Relaxed crystal structures

MnCrO2(OH)2 (Cc), relaxed in r2SCAN+U:
{"group": "Cc", "cell": {"a": 5.852, "b": 8.779, "c": 5.817, "beta": 120.13}, "sites": [["Cr", "4a", 0, 0.1164, 0], ["Mn", "4a", 0.5009, 0.1147, 0], ["O", "4a", 0.1757, 0.2446, 0.3554], ["O", "4a", 0.6906, 0.251, 0.3716], ["O", "4a", 0.3236, 0.5066, 0.6523], ["O", "4a", 0.8218, 0.5026, 0.6329], ["H", "4a", 0.2372, 0.1501, 0.475], ["H", "4a", 0.7479, 0.1555, 0.4871]]}
